Relaxed structures from a DFT study of CH2CCHC(CH2)OH adsorbed on Mo(111)

They can include metastable forms and reference structures, such as a clean host or a free molecule. Learned potentials proposed many of the starting structures, and made any amorphous part.

A slab (C5H6Mo84O), relaxed in rev-vdW-DF2 with the first 42 atoms held:
96
Lattice="11.7814 0 0 -5.8907 10.203 0 0 0 25" pbc="T T F"
Mo 9.257 0.486 6
Mo 1.683 1.943 6
Mo 5.891 3.401 6
Mo -1.683 4.859 6
Mo 2.525 6.316 6
Mo 6.732 7.774 6
Mo -0.841 9.231 6
Mo 6.732 0.972 6.909
Mo -0.841 2.429 6.909
Mo 3.366 3.887 6.909
Mo 7.574 5.344 6.909
Mo 0 6.802 6.909
Mo 4.208 8.26 6.909
Mo -3.366 9.717 6.909
Mo 0 0 7.818
Mo 4.208 1.458 7.818
Mo 8.415 2.915 7.818
Mo 0.842 4.373 7.818
Mo 5.049 5.83 7.818
Mo -2.525 7.288 7.818
Mo 1.683 8.745 7.818
Mo 9.257 0.486 8.727
Mo 1.683 1.943 8.727
Mo 5.891 3.401 8.727
Mo -1.683 4.859 8.727
Mo 2.525 6.316 8.727
Mo 6.732 7.774 8.727
Mo -0.841 9.231 8.727
Mo 6.732 0.972 9.636
Mo -0.841 2.429 9.636
Mo 3.366 3.887 9.636
Mo 7.574 5.344 9.636
Mo 0 6.802 9.636
Mo 4.208 8.26 9.636
Mo -3.366 9.717 9.636
Mo 0 0 10.545
Mo 4.208 1.458 10.545
Mo 8.415 2.915 10.545
Mo 0.842 4.373 10.545
Mo 5.049 5.83 10.545
Mo -2.525 7.288 10.545
Mo 1.683 8.745 10.545
Mo 9.254 0.484 11.463
Mo 1.687 1.942 11.463
Mo 5.893 3.4 11.468
Mo -1.685 4.854 11.469
Mo 2.52 6.32 11.468
Mo 6.733 7.773 11.461
Mo -0.845 9.232 11.471
Mo 6.721 0.967 12.398
Mo -0.844 2.41 12.392
Mo 3.368 3.882 12.391
Mo 7.571 5.333 12.368
Mo -0.012 6.798 12.405
Mo 4.203 8.259 12.378
Mo -3.362 9.705 12.354
Mo 4.194 1.451 13.308
Mo 8.412 2.914 13.302
Mo 0.839 4.375 13.303
Mo 5.049 5.827 13.292
Mo -2.546 7.303 13.304
Mo 1.677 8.737 13.303
Mo -5.869 10.194 13.303
Mo 9.245 0.492 14.25
Mo 1.659 1.928 14.209
Mo -1.679 4.853 14.233
Mo 6.716 7.766 14.167
Mo 5.879 3.409 14.258
Mo 2.535 6.312 14.266
Mo -0.861 9.212 14.259
Mo 6.7 0.975 15.027
Mo -0.837 2.406 15.028
Mo 3.362 3.879 15.025
Mo -0.041 6.8 15.04
Mo 4.224 8.294 15.02
Mo 7.578 5.324 15.059
Mo -3.355 9.765 15.095
Mo 0.837 4.364 15.742
Mo 1.678 8.745 15.74
Mo 4.188 1.512 15.807
Mo 8.439 2.833 15.752
Mo 5.018 5.85 15.786
Mo -2.641 7.192 15.844
Mo 5.865 10.127 15.871
C -4.231 9.593 17.187
C 2.652 0.454 17.289
H 5.707 7.867 17.329
H 2.275 1.485 17.415
C 8.175 5.827 17.546
O 6.075 6.959 17.572
C -3.682 8.312 17.622
C 7.453 7.055 17.651
H 7.606 4.91 17.755
H 3.528 0.229 17.937
H -2.598 5.793 17.983
H -2.708 8.326 18.148

A slab (C5H6Mo84O), relaxed in rev-vdW-DF2 with the first 42 atoms held:
96
Lattice="11.7814 0 0 -5.8907 10.203 0 0 0 25" pbc="T T F"
Mo 9.257 0.486 6
Mo 1.683 1.943 6
Mo 5.891 3.401 6
Mo -1.683 4.859 6
Mo 2.525 6.316 6
Mo 6.732 7.774 6
Mo -0.841 9.231 6
Mo 6.732 0.972 6.909
Mo -0.841 2.429 6.909
Mo 3.366 3.887 6.909
Mo 7.574 5.344 6.909
Mo 0 6.802 6.909
Mo 4.208 8.26 6.909
Mo -3.366 9.717 6.909
Mo 0 0 7.818
Mo 4.208 1.458 7.818
Mo 8.415 2.915 7.818
Mo 0.842 4.373 7.818
Mo 5.049 5.83 7.818
Mo -2.525 7.288 7.818
Mo 1.683 8.745 7.818
Mo 9.257 0.486 8.727
Mo 1.683 1.943 8.727
Mo 5.891 3.401 8.727
Mo -1.683 4.859 8.727
Mo 2.525 6.316 8.727
Mo 6.732 7.774 8.727
Mo -0.841 9.231 8.727
Mo 6.732 0.972 9.636
Mo -0.841 2.429 9.636
Mo 3.366 3.887 9.636
Mo 7.574 5.344 9.636
Mo 0 6.802 9.636
Mo 4.208 8.26 9.636
Mo -3.366 9.717 9.636
Mo 0 0 10.545
Mo 4.208 1.458 10.545
Mo 8.415 2.915 10.545
Mo 0.842 4.373 10.545
Mo 5.049 5.83 10.545
Mo -2.525 7.288 10.545
Mo 1.683 8.745 10.545
Mo 9.254 0.48 11.465
Mo 1.685 1.948 11.464
Mo 5.892 3.404 11.469
Mo -1.681 4.856 11.47
Mo 2.523 6.322 11.474
Mo 6.728 7.772 11.46
Mo -0.847 9.23 11.464
Mo 6.732 0.959 12.38
Mo -0.837 2.417 12.399
Mo 3.376 3.892 12.401
Mo 7.584 5.336 12.369
Mo 0 6.8 12.405
Mo 4.203 8.247 12.351
Mo -3.375 9.72 12.373
Mo 4.195 1.456 13.295
Mo 8.416 2.922 13.303
Mo 0.842 4.375 13.309
Mo 5.046 5.856 13.305
Mo -2.535 7.276 13.295
Mo 1.68 8.736 13.31
Mo 5.87 10.181 13.304
Mo 9.267 0.485 14.208
Mo 1.67 1.959 14.246
Mo 5.875 3.397 14.233
Mo 6.732 7.769 14.163
Mo -1.683 4.872 14.267
Mo 2.539 6.308 14.262
Mo -0.873 9.203 14.252
Mo 6.717 0.96 15.002
Mo -0.84 2.409 15.034
Mo 3.396 3.905 15.039
Mo -0.007 6.812 15.047
Mo -3.417 9.729 15.013
Mo 7.568 5.324 15.065
Mo 4.149 8.284 15.093
Mo 4.184 1.438 15.739
Mo 8.425 2.834 15.742
Mo 0.846 4.364 15.748
Mo 5.185 5.818 15.847
Mo -2.534 7.332 15.792
Mo 1.639 8.8 15.807
Mo -5.853 10.156 15.863
C 4.929 8.692 17.185
H -4.328 8.486 17.313
C 3.488 8.907 17.281
H 3.139 9.947 17.413
C 6.78 5.356 17.551
C 5.298 7.352 17.623
O -4.055 7.546 17.566
C 6.585 6.768 17.653
H 7.797 4.99 17.756
H 2.943 8.181 17.924
H 6.011 4.707 17.994
H 4.526 6.752 18.143

A slab (C5H6Mo84O), relaxed in rev-vdW-DF2 with the first 42 atoms held:
96
Lattice="11.7814 0 0 -5.8907 10.203 0 0 0 25" pbc="T T F"
Mo 9.257 0.486 6
Mo 1.683 1.943 6
Mo 5.891 3.401 6
Mo -1.683 4.859 6
Mo 2.525 6.316 6
Mo 6.732 7.774 6
Mo -0.841 9.231 6
Mo 6.732 0.972 6.909
Mo -0.841 2.429 6.909
Mo 3.366 3.887 6.909
Mo 7.574 5.344 6.909
Mo 0 6.802 6.909
Mo 4.208 8.26 6.909
Mo -3.366 9.717 6.909
Mo 0 0 7.818
Mo 4.208 1.458 7.818
Mo 8.415 2.915 7.818
Mo 0.842 4.373 7.818
Mo 5.049 5.83 7.818
Mo -2.525 7.288 7.818
Mo 1.683 8.745 7.818
Mo 9.257 0.486 8.727
Mo 1.683 1.943 8.727
Mo 5.891 3.401 8.727
Mo -1.683 4.859 8.727
Mo 2.525 6.316 8.727
Mo 6.732 7.774 8.727
Mo -0.841 9.231 8.727
Mo 6.732 0.972 9.636
Mo -0.841 2.429 9.636
Mo 3.366 3.887 9.636
Mo 7.574 5.344 9.636
Mo 0 6.802 9.636
Mo 4.208 8.26 9.636
Mo -3.366 9.717 9.636
Mo 0 0 10.545
Mo 4.208 1.458 10.545
Mo 8.415 2.915 10.545
Mo 0.842 4.373 10.545
Mo 5.049 5.83 10.545
Mo -2.525 7.288 10.545
Mo 1.683 8.745 10.545
Mo 9.257 0.495 11.473
Mo 1.682 1.938 11.467
Mo 5.898 3.403 11.473
Mo -1.686 4.852 11.463
Mo 2.521 6.314 11.459
Mo 6.728 7.769 11.469
Mo -0.838 9.238 11.463
Mo 6.732 0.98 12.399
Mo -0.845 2.412 12.401
Mo 3.369 3.875 12.395
Mo 7.584 5.332 12.388
Mo -0.007 6.797 12.374
Mo 4.206 8.257 12.383
Mo -3.367 9.708 12.359
Mo 4.188 1.441 13.302
Mo 8.401 2.949 13.334
Mo 0.838 4.364 13.296
Mo 5.051 5.817 13.294
Mo -2.531 7.29 13.275
Mo 1.684 8.751 13.293
Mo -5.872 10.197 13.321
Mo 1.668 1.942 14.244
Mo -1.683 4.853 14.24
Mo 2.498 6.317 14.231
Mo 6.734 7.739 14.176
Mo -0.839 9.226 14.209
Mo 9.247 0.503 14.274
Mo 5.879 3.415 14.259
Mo 6.702 0.983 15.031
Mo -0.845 2.414 15.044
Mo 3.361 3.866 15.024
Mo -0.006 6.794 15.012
Mo 4.202 8.244 15.006
Mo -3.367 9.693 15.142
Mo 7.555 5.412 15.191
Mo 0.837 4.361 15.743
Mo 1.671 8.744 15.738
Mo 4.171 1.406 15.801
Mo 8.431 2.868 15.79
Mo 4.994 5.824 15.778
Mo -2.425 7.231 15.829
Mo 5.847 10.134 15.775
C -3.452 8.844 17.066
C 6.611 5.911 17.317
C -2.745 10.137 17.345
C 8.043 6.28 17.483
H 5.968 6.812 17.526
C -3.304 7.661 17.831
H -1.729 9.99 17.776
H 2.554 0.647 17.944
H 6.354 5.08 17.997
H -2.134 5.274 17.982
O 8.705 5.274 18.248
H -2.687 7.702 18.742

A slab (C5H6Mo84O), relaxed in rev-vdW-DF2 with the first 42 atoms held:
96
Lattice="11.7814 0 0 -5.8907 10.203 0 0 0 25" pbc="T T F"
Mo 9.257 0.486 6
Mo 1.683 1.943 6
Mo 5.891 3.401 6
Mo -1.683 4.859 6
Mo 2.525 6.316 6
Mo 6.732 7.774 6
Mo -0.841 9.231 6
Mo 6.732 0.972 6.909
Mo -0.841 2.429 6.909
Mo 3.366 3.887 6.909
Mo 7.574 5.344 6.909
Mo 0 6.802 6.909
Mo 4.208 8.26 6.909
Mo -3.366 9.717 6.909
Mo 0 0 7.818
Mo 4.208 1.458 7.818
Mo 8.415 2.915 7.818
Mo 0.842 4.373 7.818
Mo 5.049 5.83 7.818
Mo -2.525 7.288 7.818
Mo 1.683 8.745 7.818
Mo 9.257 0.486 8.727
Mo 1.683 1.943 8.727
Mo 5.891 3.401 8.727
Mo -1.683 4.859 8.727
Mo 2.525 6.316 8.727
Mo 6.732 7.774 8.727
Mo -0.841 9.231 8.727
Mo 6.732 0.972 9.636
Mo -0.841 2.429 9.636
Mo 3.366 3.887 9.636
Mo 7.574 5.344 9.636
Mo 0 6.802 9.636
Mo 4.208 8.26 9.636
Mo -3.366 9.717 9.636
Mo 0 0 10.545
Mo 4.208 1.458 10.545
Mo 8.415 2.915 10.545
Mo 0.842 4.373 10.545
Mo 5.049 5.83 10.545
Mo -2.525 7.288 10.545
Mo 1.683 8.745 10.545
Mo 9.255 0.483 11.47
Mo 1.685 1.94 11.464
Mo 5.888 3.401 11.47
Mo -1.682 4.862 11.46
Mo 2.52 6.32 11.47
Mo 6.731 7.772 11.46
Mo -0.837 9.234 11.472
Mo -0.841 2.429 12.331
Mo 6.733 0.976 12.411
Mo 3.352 3.889 12.402
Mo 7.569 5.337 12.365
Mo 0.004 6.811 12.37
Mo 4.204 8.257 12.393
Mo -3.367 9.709 12.387
Mo 11.775 0.001 13.293
Mo 4.207 1.457 13.308
Mo 8.442 2.914 13.306
Mo 0.824 4.368 13.301
Mo 5.043 5.819 13.299
Mo -2.515 7.299 13.296
Mo 1.656 8.733 13.317
Mo -1.671 4.889 14.15
Mo 9.229 0.482 14.24
Mo 1.677 1.949 14.224
Mo 6.728 7.767 14.245
Mo 5.895 3.39 14.27
Mo 2.505 6.311 14.262
Mo -0.855 9.208 14.28
Mo -0.818 2.384 15.038
Mo 3.318 3.887 15.042
Mo 7.571 5.33 15.001
Mo 4.213 8.259 15.022
Mo -3.395 9.715 15.029
Mo 6.746 0.994 15.051
Mo -0.019 6.74 15.123
Mo 4.199 1.458 15.745
Mo 5.045 5.825 15.744
Mo 8.453 3.049 15.812
Mo -2.669 7.33 15.796
Mo 1.708 8.787 15.754
Mo 5.904 10.164 15.802
Mo 0.785 4.346 15.872
C -0.591 3.16 17.121
C -0.53 1.717 17.265
C -0.224 5.944 17.386
H 0.498 1.332 17.511
C -1.69 3.937 17.672
C -1.491 5.325 17.692
H -0.16 6.995 17.713
H 8.392 5.734 17.824
H 10.464 1.235 17.873
H 0.625 5.384 17.853
O -2.524 6.213 17.945
H 9.335 3.51 18.355

A slab (C5H6Mo84O), relaxed in rev-vdW-DF2 with the first 42 atoms held:
96
Lattice="11.7814 0 0 -5.8907 10.203 0 0 0 25" pbc="T T F"
Mo 9.257 0.486 6
Mo 1.683 1.943 6
Mo 5.891 3.401 6
Mo -1.683 4.859 6
Mo 2.525 6.316 6
Mo 6.732 7.774 6
Mo -0.841 9.231 6
Mo 6.732 0.972 6.909
Mo -0.841 2.429 6.909
Mo 3.366 3.887 6.909
Mo 7.574 5.344 6.909
Mo 0 6.802 6.909
Mo 4.208 8.26 6.909
Mo -3.366 9.717 6.909
Mo 0 0 7.818
Mo 4.208 1.458 7.818
Mo 8.415 2.915 7.818
Mo 0.842 4.373 7.818
Mo 5.049 5.83 7.818
Mo -2.525 7.288 7.818
Mo 1.683 8.745 7.818
Mo 9.257 0.486 8.727
Mo 1.683 1.943 8.727
Mo 5.891 3.401 8.727
Mo -1.683 4.859 8.727
Mo 2.525 6.316 8.727
Mo 6.732 7.774 8.727
Mo -0.841 9.231 8.727
Mo 6.732 0.972 9.636
Mo -0.841 2.429 9.636
Mo 3.366 3.887 9.636
Mo 7.574 5.344 9.636
Mo 0 6.802 9.636
Mo 4.208 8.26 9.636
Mo -3.366 9.717 9.636
Mo 0 0 10.545
Mo 4.208 1.458 10.545
Mo 8.415 2.915 10.545
Mo 0.842 4.373 10.545
Mo 5.049 5.83 10.545
Mo -2.525 7.288 10.545
Mo 1.683 8.745 10.545
Mo 9.261 0.488 11.463
Mo 1.684 1.942 11.467
Mo 5.9 3.4 11.463
Mo -1.69 4.86 11.472
Mo 2.525 6.319 11.455
Mo 6.734 7.773 11.469
Mo -0.844 9.232 11.461
Mo -3.362 9.697 12.342
Mo 6.731 0.971 12.394
Mo -0.854 2.425 12.396
Mo 3.367 3.884 12.38
Mo 7.566 5.359 12.364
Mo -0.006 6.796 12.389
Mo 4.219 8.249 12.392
Mo 4.199 1.447 13.3
Mo 8.408 2.921 13.308
Mo 0.836 4.367 13.298
Mo 5.065 5.828 13.279
Mo -2.558 7.284 13.293
Mo 1.682 8.748 13.288
Mo -5.874 10.187 13.302
Mo 1.649 1.932 14.216
Mo 5.86 3.41 14.24
Mo 2.527 6.298 14.233
Mo 9.269 0.481 14.263
Mo -1.706 4.897 14.264
Mo -0.845 9.197 14.259
Mo 6.745 7.785 14.354
Mo 6.73 0.986 15.019
Mo -0.876 2.433 15.036
Mo 3.35 3.892 15.02
Mo 0.024 6.783 15.021
Mo 4.141 8.22 15.034
Mo 7.497 5.24 15.137
Mo -3.294 9.758 15.065
Mo 0.837 4.377 15.746
Mo 1.675 8.752 15.747
Mo 4.224 1.482 15.758
Mo 8.394 2.903 15.806
Mo -2.489 7.249 15.806
Mo 5.797 10.164 15.781
Mo 4.875 5.834 15.856
C -4.429 8.423 16.567
C -4.037 9.757 17.111
C 7.041 5.951 17.187
H 1.052 0.346 17.371
C 7.753 4.662 17.371
C -4.064 7.244 17.376
H 7.109 3.903 17.849
H 8.731 4.755 17.869
O 5.664 5.908 17.864
H -3.438 9.727 18.035
H 5.523 6.806 18.232
H -3.692 7.453 18.4
